Relaxed structures: Pmmn Ag3Sn(021) on C2/m NbAs2(001)

2 cells of Ag3Sn(021) on 7 of NbAs2(001), with [100] along [100]; the film is strained by −0.4% and −1.7% in the plane and +1.5% along its normal. The learned potential PET-MAD placed the film on the substrate, for up to three pairs of terminations. DFT then relaxed up to 6 Å on each side of the interface, with the rest of the substrate held and the rest of the film rigid, and the same atoms of each slab alone.

The interface (60 Ag, 56 As, 28 Nb and 20 Sn atoms), relaxed in r2SCAN+rVV10:
164
Lattice="0 9.3619 0 -11.9157 4.6809 0 0 0 38.4" pbc="T T F"
As -1.701 0.724 6.591
As -10.212 5.404 6.591
As -6.808 5.404 6.591
As -3.403 5.404 6.591
As 0.001 5.404 6.591
As -8.51 10.085 6.591
As -5.106 10.085 6.591
As -3.403 2.425 7.048
As 0.001 2.425 7.048
As -8.51 7.106 7.048
As -5.106 7.106 7.048
As -1.701 7.106 7.048
As -10.212 11.787 7.048
As -6.808 11.787 7.048
Nb -1.703 1.637 9.072
Nb -10.215 6.318 9.072
Nb -6.81 6.318 9.072
Nb -3.406 6.318 9.072
Nb -0.001 6.318 9.072
Nb -8.512 10.999 9.072
Nb -5.108 10.999 9.072
As -8.509 4.31 9.585
As -5.105 4.31 9.585
As -1.7 4.31 9.585
As -10.211 8.991 9.585
As -6.807 8.991 9.585
As -3.402 8.991 9.585
As -11.914 13.672 9.585
As -3.407 2.135 11.144
As -0.003 2.135 11.144
As -8.514 6.816 11.144
As -5.11 6.815 11.144
As -1.705 6.815 11.144
As -10.216 11.496 11.144
As -6.812 11.496 11.144
Nb -10.213 4.796 11.701
Nb -6.809 4.796 11.701
Nb -3.405 4.796 11.701
Nb 0 4.796 11.701
Nb -8.511 9.477 11.701
Nb -5.107 9.477 11.701
Nb -1.702 9.477 11.701
As -8.511 3.963 13.574
As -5.107 3.963 13.574
As -1.702 3.963 13.574
As -10.213 8.644 13.574
As -6.809 8.644 13.574
As -3.405 8.644 13.574
As 0 8.644 13.574
As -1.698 1.529 13.958
As -10.22 6.213 13.956
As -6.812 6.21 13.96
As -3.4 6.211 13.95
As -0.011 6.21 13.954
As -8.508 10.888 13.954
As -5.105 10.89 13.96
Nb -5.099 5.365 15.839
Nb -10.22 10.04 15.828
Nb 0 0.682 15.858
Nb -8.524 5.365 15.855
Nb -1.716 5.364 15.854
Nb -6.813 10.047 15.858
Nb -3.4 10.05 15.855
As -6.813 3.366 16.452
As -3.418 3.371 16.478
As -0.012 3.372 16.476
As -8.513 8.044 16.474
As -1.705 8.049 16.462
As -5.102 8.054 16.477
As -10.221 12.723 16.454
As -6.81 5.917 17.84
As -1.687 1.273 17.888
As -10.228 5.952 17.9
As -3.416 5.968 17.926
As -0.011 5.966 17.919
As -8.548 10.611 17.857
As -5.088 10.621 17.92
Nb -8.515 3.922 18.466
Nb -5.106 3.966 18.482
Nb -1.71 4.011 18.483
Nb -6.823 8.645 18.49
Nb -10.226 8.69 18.458
Nb -3.401 8.652 18.488
Nb -11.914 13.286 18.497
Ag -1.64 6.642 20.204
Ag -10.234 11.297 20.244
Sn -7.11 11.313 20.202
Ag -4.174 1.868 20.424
Sn -7.5 6.48 20.435
Ag -4.603 6.583 20.353
Ag -1.383 1.637 20.464
Ag -10.404 6.34 20.509
Sn -11.85 8.841 20.962
Ag -8.89 8.866 21.123
Ag -2.923 4.238 21.154
Ag -5.842 8.93 21.284
Ag -8.802 4.109 21.398
Ag -5.757 4.182 21.353
Ag -3.03 8.796 21.355
Sn -11.841 13.374 21.351
Ag -8.843 11.108 22.93
Sn -2.889 1.794 23.027
Ag -11.826 6.484 23.03
Ag -8.898 6.49 23.05
Sn -2.926 6.475 22.986
Ag -11.798 11.066 22.957
Ag -5.89 6.489 23.066
Ag -5.857 11.183 23.059
Ag -10.376 8.812 23.798
Ag -10.374 4.092 23.88
Ag -4.335 4.137 23.888
Ag -1.359 4.13 23.854
Sn -7.376 8.822 23.876
Ag -4.424 8.808 23.919
Ag -1.381 8.77 23.919
Sn -7.34 4.116 23.951
Ag -4.41 1.769 25.613
Ag -1.399 1.777 25.645
Sn -10.354 6.458 25.622
Ag -4.41 6.45 25.613
Ag -1.399 6.458 25.645
Sn -10.354 11.139 25.622
Ag -7.35 6.455 25.65
Ag -7.35 11.136 25.65
Ag -8.833 4.117 26.547
Ag -5.891 4.112 26.509
Sn -2.889 4.109 26.538
Ag -11.845 8.792 26.514
Ag -8.833 8.798 26.547
Ag -5.891 8.793 26.509
Sn -2.889 8.79 26.538
Ag -11.845 13.473 26.514
Ag -2.877 1.77 28.341
Ag -11.895 6.451 28.306
Ag -8.848 6.455 28.264
Sn -5.884 6.454 28.256
Ag -2.877 6.451 28.341
Ag -11.895 11.132 28.306
Ag -8.848 11.136 28.264
Sn -5.884 11.135 28.256
Sn -10.321 4.114 29.128
Ag -7.334 4.115 29.113
Ag -1.437 4.111 29.072
Sn -10.321 8.795 29.128
Ag -7.334 8.796 29.113
Ag -1.437 8.792 29.072
Ag -4.434 4.111 29.156
Ag -4.434 8.792 29.156
Ag -4.457 1.775 30.946
Ag -10.317 6.456 30.936
Ag -7.367 6.458 30.914
Ag -4.457 6.456 30.946
Ag -10.317 11.137 30.936
Ag -7.367 11.139 30.914
Sn -1.454 1.776 31.097
Sn -1.454 6.457 31.097
Ag -8.834 4.116 31.608
Ag -2.962 4.116 31.561
Ag -11.838 8.797 31.597
Ag -8.834 8.797 31.608
Ag -2.962 8.797 31.561
Ag -11.838 13.478 31.597
Sn -5.917 4.118 31.903
Sn -5.917 8.799 31.903

The strained slab of Pmmn Ag3Sn(021) alone (60 Ag and 20 Sn atoms), relaxed in r2SCAN+rVV10:
80
Lattice="0 9.3619 0 -11.9157 4.6809 0 0 0 25.6" pbc="T T F"
Sn -7.341 6.44 7.036
Sn -7.341 11.121 7.037
Ag -4.43 1.764 7.292
Ag -1.451 1.765 7.285
Ag -10.338 6.45 7.275
Ag -4.43 6.445 7.292
Ag -1.451 6.446 7.284
Ag -10.338 11.13 7.275
Sn -11.816 8.787 7.788
Sn -11.816 13.467 7.787
Ag -8.854 4.105 7.892
Ag -8.854 8.786 7.893
Ag -5.897 4.102 8.02
Ag -2.926 4.1 7.965
Ag -5.897 8.783 8.02
Ag -2.926 8.781 7.966
Ag -8.857 6.437 9.686
Ag -8.857 11.118 9.686
Sn -2.942 1.756 9.761
Ag -11.84 6.433 9.794
Ag -5.927 6.436 9.804
Sn -2.942 6.437 9.761
Ag -11.84 11.114 9.794
Ag -5.926 11.117 9.804
Ag -10.402 4.096 10.527
Ag -10.402 8.777 10.526
Sn -7.41 4.094 10.585
Ag -4.409 4.098 10.615
Ag -1.368 4.094 10.569
Sn -7.41 8.775 10.585
Ag -4.409 8.779 10.615
Ag -1.368 8.775 10.569
Ag -4.433 1.752 12.333
Sn -10.377 6.441 12.342
Ag -4.433 6.433 12.333
Sn -10.377 11.122 12.342
Ag -1.422 1.76 12.365
Ag -7.373 6.438 12.37
Ag -1.422 6.441 12.365
Ag -7.373 11.119 12.37
Ag -5.914 4.095 13.229
Ag -11.867 8.775 13.234
Ag -5.914 8.776 13.229
Ag -11.867 13.456 13.234
Ag -8.856 4.1 13.266
Sn -2.912 4.092 13.258
Ag -8.856 8.781 13.266
Sn -2.912 8.773 13.258
Ag -0.002 1.753 15.026
Ag -8.871 6.438 14.983
Sn -5.907 6.437 14.976
Ag -0.002 6.434 15.026
Ag -8.871 11.119 14.983
Sn -5.907 11.117 14.976
Ag -2.9 1.753 15.061
Ag -2.9 6.434 15.061
Sn -10.344 4.097 15.848
Ag -7.357 4.098 15.833
Ag -1.46 4.094 15.792
Sn -10.344 8.778 15.848
Ag -7.357 8.778 15.833
Ag -1.46 8.775 15.792
Ag -4.457 4.094 15.876
Ag -4.457 8.775 15.876
Ag -7.39 6.441 17.634
Ag -7.39 11.122 17.634
Ag -10.34 6.439 17.656
Ag -4.479 6.439 17.666
Ag -10.34 11.12 17.656
Ag -4.479 11.12 17.666
Sn -1.477 1.758 17.816
Sn -1.477 6.439 17.816
Ag -8.856 4.098 18.328
Ag -2.985 4.099 18.281
Ag -11.861 8.78 18.317
Ag -8.856 8.78 18.328
Ag -2.985 8.78 18.281
Ag -11.861 13.461 18.317
Sn -5.94 4.101 18.623
Sn -5.94 8.781 18.623

The interface (60 Ag, 56 As, 28 Nb and 20 Sn atoms), relaxed in r2SCAN+rVV10:
164
Lattice="0 9.3619 0 -11.9157 4.6809 0 0 0 40.32" pbc="T T F"
As -6.808 3.138 7.369
As -3.404 3.138 7.369
As 0.001 3.138 7.369
As -8.511 7.819 7.369
As -5.106 7.819 7.369
As -1.702 7.819 7.369
As -10.213 12.5 7.369
Nb -1.701 1.64 8.76
Nb -10.213 6.32 8.76
Nb -6.808 6.32 8.76
Nb -3.403 6.32 8.76
Nb 0.001 6.32 8.76
Nb -8.51 11.001 8.76
Nb -5.106 11.001 8.76
As -8.508 4.295 9.314
As -5.103 4.295 9.314
As -1.699 4.295 9.314
As -10.21 8.976 9.314
As -6.806 8.976 9.314
As -3.401 8.976 9.314
As -11.912 13.657 9.314
As -3.404 2.13 10.858
As 0 2.13 10.858
As -8.511 6.811 10.858
As -5.107 6.811 10.858
As -1.702 6.811 10.858
As -10.213 11.492 10.858
As -6.809 11.492 10.858
Nb -10.213 4.801 11.451
Nb -6.808 4.801 11.451
Nb -3.403 4.801 11.451
Nb 0.001 4.801 11.451
Nb -8.51 9.482 11.451
Nb -5.106 9.482 11.451
Nb -1.701 9.482 11.451
As -8.511 3.963 13.315
As -5.107 3.963 13.315
As -1.702 3.963 13.315
As -10.213 8.644 13.315
As -6.809 8.644 13.315
As -3.405 8.644 13.315
As 0 8.644 13.315
As -1.702 1.551 13.703
As -10.213 6.232 13.703
As -6.809 6.232 13.703
As -3.405 6.232 13.703
As 0 6.232 13.703
As -8.511 10.912 13.703
As -5.107 10.912 13.703
Nb 0 0.72 15.588
Nb -8.514 5.396 15.588
Nb -5.115 5.406 15.589
Nb -1.715 5.402 15.56
Nb -10.22 10.076 15.553
Nb -6.799 10.079 15.566
Nb -3.401 10.08 15.584
As -6.814 3.396 16.208
As -3.418 3.389 16.194
As -0.012 3.387 16.167
As -8.515 8.067 16.197
As -5.088 8.074 16.198
As -1.708 8.074 16.204
As -10.215 12.752 16.191
As -1.698 1.29 17.648
As -3.402 5.992 17.63
As -0.01 5.984 17.567
As -8.52 10.682 17.562
As -5.106 10.67 17.624
As -10.213 5.981 17.667
As -6.83 5.983 17.672
Nb -1.69 3.963 18.226
Nb -10.245 8.682 18.233
Nb -6.828 8.668 18.23
Nb -8.53 3.915 18.296
Nb -5.11 3.965 18.276
Nb -3.403 8.629 18.307
Nb -11.909 13.278 18.273
As -10.237 11.941 19.733
As -6.811 2.77 19.844
As -3.37 2.895 19.891
As -0.026 2.993 19.907
As -1.656 7.404 19.858
As -5.17 7.563 19.894
As -8.526 8.201 20.058
Ag -10.166 4.884 21.054
Ag -1.448 5.043 21.155
Sn -4.459 5.119 21.193
Ag -10.477 9.716 21.178
Ag -1.076 9.675 21.214
Ag -6.844 9.84 21.203
Sn -3.939 9.777 21.197
Ag -7.309 4.808 21.469
Ag -11.764 12.006 22.312
Sn -8.752 7.011 22.399
Ag -11.615 7.177 22.417
Ag -2.731 7.225 22.448
Sn -8.713 11.833 22.446
Ag -5.606 2.615 22.485
Ag -2.568 2.693 22.472
Ag -5.894 7.322 22.479
Sn -11.658 9.63 23.943
Ag -5.704 4.924 24.03
Ag -8.59 9.477 23.962
Ag -5.679 9.625 24.019
Ag -2.678 9.615 23.978
Sn -11.641 4.873 24.054
Ag -2.694 4.944 24.138
Ag -8.652 4.787 24.183
Sn -4.144 2.585 24.991
Ag -1.186 2.577 24.968
Ag -7.209 7.234 24.999
Ag -10.144 7.255 24.993
Sn -4.185 7.293 24.96
Ag -1.23 7.266 24.988
Ag -10.132 11.857 25.022
Ag -7.177 11.883 24.998
Ag -10.135 4.912 26.712
Sn -7.174 4.913 26.689
Ag -4.17 4.909 26.717
Ag -1.23 4.904 26.68
Ag -10.135 9.593 26.712
Sn -7.174 9.594 26.689
Ag -4.17 9.59 26.717
Ag -1.23 9.585 26.68
Ag -5.653 2.572 27.613
Ag -2.711 2.566 27.576
Sn -11.625 7.244 27.605
Ag -8.665 7.246 27.581
Ag -2.711 7.247 27.576
Ag -5.653 7.253 27.613
Sn -11.625 11.925 27.605
Ag -8.665 11.927 27.581
Ag -5.668 4.909 29.33
Sn -2.704 4.908 29.323
Ag -5.668 9.59 29.33
Sn -2.704 9.589 29.323
Ag -11.613 4.905 29.408
Ag -8.715 4.905 29.373
Ag -11.613 9.586 29.408
Ag -8.715 9.586 29.373
Ag -10.173 7.246 30.139
Ag -10.173 11.927 30.139
Ag -4.154 2.569 30.18
Ag -1.254 2.565 30.223
Sn -7.141 7.249 30.195
Ag -4.154 7.25 30.18
Ag -1.254 7.246 30.223
Sn -7.141 11.93 30.195
Ag -7.137 4.911 32.004
Ag -4.187 4.912 31.981
Ag -1.276 4.91 32.013
Ag -7.137 9.591 32.004
Ag -4.187 9.593 31.981
Ag -1.276 9.591 32.013
Sn -10.19 4.911 32.163
Sn -10.19 9.592 32.163
Ag -11.698 7.251 32.628
Ag -11.698 11.932 32.628
Ag -5.653 2.57 32.675
Ag -8.658 7.251 32.664
Ag -5.653 7.251 32.675
Ag -8.658 11.932 32.664
Sn -2.737 2.572 32.97
Sn -2.737 7.253 32.97

The slab of C2/m NbAs2(001) alone (56 As and 28 Nb atoms), relaxed in r2SCAN+rVV10:
84
Lattice="0 9.3619 0 -11.9157 4.6809 0 0 0 25.92" pbc="T T F"
As -6.808 3.138 6.577
As -3.404 3.138 6.577
As 0.001 3.138 6.577
As -8.511 7.819 6.577
As -5.106 7.819 6.577
As -1.702 7.819 6.577
As -10.213 12.5 6.577
Nb -1.701 1.64 7.968
Nb -10.213 6.32 7.968
Nb -6.808 6.32 7.968
Nb -3.403 6.32 7.968
Nb 0.001 6.32 7.968
Nb -8.51 11.001 7.968
Nb -5.106 11.001 7.968
As -8.508 4.295 8.522
As -5.103 4.295 8.522
As -1.699 4.295 8.522
As -10.21 8.976 8.522
As -6.806 8.976 8.522
As -3.401 8.976 8.522
As -11.912 13.657 8.522
As -3.404 2.13 10.066
As 0 2.13 10.066
As -8.511 6.811 10.066
As -5.107 6.811 10.066
As -1.702 6.811 10.066
As -10.213 11.492 10.066
As -6.809 11.492 10.066
Nb -10.213 4.801 10.659
Nb -6.808 4.801 10.659
Nb -3.403 4.801 10.659
Nb 0.001 4.801 10.659
Nb -8.51 9.482 10.659
Nb -5.106 9.482 10.659
Nb -1.701 9.482 10.659
As -8.511 3.963 12.523
As -5.107 3.963 12.523
As -1.702 3.963 12.523
As -10.213 8.644 12.523
As -6.809 8.644 12.523
As -3.405 8.644 12.523
As 0 8.644 12.523
As -1.702 1.551 12.911
As -10.213 6.232 12.911
As -6.809 6.232 12.911
As -3.405 6.232 12.911
As 0 6.232 12.911
As -8.511 10.912 12.911
As -5.107 10.912 12.911
Nb -0.001 0.686 14.802
Nb -8.509 5.378 14.803
Nb -5.103 5.413 14.763
Nb -1.703 5.377 14.802
Nb -10.216 10.047 14.803
Nb -6.812 10.078 14.768
Nb -3.4 10.077 14.772
As -6.759 3.399 15.278
As -3.447 3.396 15.277
As -11.913 8.055 15.419
As -8.463 8.061 15.396
As -5.109 8.08 15.354
As -1.749 8.059 15.398
As -10.216 12.739 15.417
As -1.757 1.276 16.849
As -10.206 6.077 16.847
As -8.456 10.639 16.85
As -6.766 5.913 16.9
As -3.439 5.914 16.888
As -0.01 6.077 16.853
As -5.105 10.557 16.907
Nb -8.413 3.873 17.371
Nb -5.104 3.862 17.375
Nb -1.796 3.876 17.374
Nb -6.822 8.577 17.482
Nb -3.403 8.573 17.479
Nb -10.095 8.688 17.508
Nb -0.123 8.687 17.523
As -3.407 2.365 18.798
As -5.122 6.992 18.821
As -6.823 11.708 18.79
As -10.079 4.727 19.041
As -0.122 4.719 19.046
As -8.549 7.854 19.24
As -1.689 7.873 19.244

The interface (60 Ag, 56 As, 28 Nb and 20 Sn atoms), relaxed in r2SCAN+rVV10:
164
Lattice="0 9.3619 0 -11.9157 4.6809 0 0 0 38.4" pbc="T T F"
As -1.712 1.172 6.587
As -10.223 5.853 6.587
As -6.819 5.853 6.587
As -3.414 5.853 6.587
As -0.01 5.853 6.587
As -8.521 10.534 6.587
As -5.117 10.534 6.587
Nb -6.809 3.282 6.926
Nb -3.405 3.282 6.926
Nb 0 3.282 6.926
Nb -8.512 7.963 6.926
Nb -5.107 7.963 6.926
Nb -1.703 7.963 6.926
Nb -10.214 12.644 6.926
As -5.107 3.015 8.808
As -1.703 3.015 8.808
As -10.214 7.696 8.808
As -6.81 7.696 8.808
As -3.405 7.696 8.808
As -0.001 7.696 8.808
As -8.512 12.377 8.808
Nb -0.001 0.925 8.969
Nb -8.512 5.606 8.969
Nb -5.108 5.606 8.969
Nb -1.703 5.606 8.969
Nb -10.214 10.287 8.969
Nb -6.81 10.287 8.969
Nb -3.405 10.287 8.969
As -10.215 4.829 10.902
As -6.81 4.829 10.902
As -3.406 4.829 10.902
As -0.001 4.829 10.902
As -8.512 9.51 10.902
As -5.108 9.51 10.902
As -1.703 9.51 10.902
As -3.405 2.384 11.306
As 0 2.383 11.306
As -8.511 7.064 11.306
As -5.107 7.064 11.306
As -1.702 7.064 11.306
As -10.213 11.745 11.306
As -6.809 11.745 11.306
Nb -1.702 1.55 13.179
Nb -10.213 6.231 13.179
Nb -6.809 6.231 13.179
Nb -3.405 6.231 13.179
Nb 0 6.231 13.179
Nb -8.511 10.912 13.179
Nb -5.107 10.912 13.179
As -8.524 4.219 13.766
As -5.116 4.224 13.752
As -1.68 4.221 13.761
As -10.202 8.897 13.787
As -6.797 8.909 13.823
As -3.417 8.897 13.824
As -0.029 8.908 13.799
As -3.406 2.134 15.217
As -8.523 6.821 15.206
As -5.103 6.823 15.231
As -1.692 6.821 15.235
As -10.205 11.503 15.202
As -0.006 2.137 15.253
As -6.805 11.495 15.263
Nb -6.827 4.805 15.828
Nb -3.386 4.773 15.771
Nb -10.217 4.79 15.852
Nb -11.877 9.486 15.857
Nb -8.538 9.479 15.889
Nb -5.082 9.497 15.928
Nb -1.741 9.486 15.907
As -8.508 3.798 17.545
As -5.097 4.015 17.597
As -1.672 4.004 17.646
As -10.21 8.476 17.633
As -3.413 8.444 17.707
As -6.812 8.678 17.707
As -0.012 8.713 17.706
As -7.192 6.263 18.056
As -11.564 10.984 18.098
As -2.148 1.593 18.206
As -3.401 5.855 18.164
As -9.722 6.017 18.195
As -9.026 10.791 18.215
As -4.645 11.005 18.226
Ag -0.773 4.705 20.2
Ag -0.712 9.343 20.228
Sn -6.664 4.716 20.333
Ag -3.675 9.148 20.3
Ag -9.683 9.207 20.389
Sn -6.677 9.182 20.374
Ag -9.666 4.654 20.509
Ag -3.739 4.681 20.528
Ag -2.238 2.281 21.049
Ag -5.173 2.199 21.067
Ag -8.157 11.618 21.06
Sn -11.156 11.701 21.23
Sn -11.212 7.034 21.271
Ag -2.17 6.988 21.276
Ag -8.209 6.991 21.399
Ag -5.162 6.992 21.397
Ag -8.162 4.614 22.949
Sn -2.126 4.602 22.887
Sn -2.158 9.345 22.872
Ag -5.153 4.631 23.02
Ag -11.116 4.696 23.043
Ag -5.106 9.346 23.032
Ag -11.085 9.379 22.994
Ag -8.177 9.378 22.962
Ag -3.661 2.319 23.769
Sn -6.629 11.674 23.815
Ag -0.668 2.327 23.914
Ag -9.683 7.013 23.892
Sn -6.644 6.997 23.924
Ag -3.633 6.981 23.887
Ag -0.636 7.007 23.907
Ag -9.646 11.698 23.853
Sn -9.617 4.66 25.599
Ag -6.613 4.656 25.627
Ag -3.673 4.652 25.59
Ag -0.662 4.659 25.622
Sn -9.617 9.341 25.599
Ag -6.613 9.337 25.627
Ag -3.673 9.332 25.59
Ag -0.662 9.34 25.622
Ag -5.154 2.313 26.486
Sn -2.152 2.31 26.515
Ag -11.107 6.993 26.491
Ag -8.096 7 26.524
Ag -5.154 6.994 26.486
Sn -2.152 6.991 26.515
Ag -11.107 11.674 26.491
Ag -8.096 11.681 26.524
Ag -8.111 4.657 28.241
Sn -5.147 4.655 28.233
Ag -8.111 9.337 28.241
Sn -5.147 9.336 28.233
Ag -11.158 4.652 28.283
Ag -2.14 4.652 28.318
Ag -11.158 9.333 28.283
Ag -2.14 9.333 28.318
Ag -0.7 2.312 29.049
Ag -0.7 6.993 29.049
Ag -3.697 2.313 29.133
Sn -9.584 6.997 29.105
Ag -6.597 6.997 29.09
Ag -3.697 6.994 29.133
Sn -9.584 11.677 29.105
Ag -6.597 11.678 29.09
Ag -9.58 4.658 30.914
Ag -6.63 4.66 30.891
Ag -3.719 4.657 30.923
Ag -9.58 9.339 30.914
Ag -6.63 9.34 30.891
Ag -3.719 9.338 30.923
Sn -0.717 4.658 31.074
Sn -0.717 9.339 31.074
Ag -2.225 2.317 31.538
Ag -2.225 6.998 31.538
Ag -11.101 6.998 31.575
Ag -8.096 6.998 31.585
Ag -11.101 11.679 31.575
Ag -8.096 11.679 31.585
Sn -5.18 2.319 31.881
Sn -5.18 7 31.881
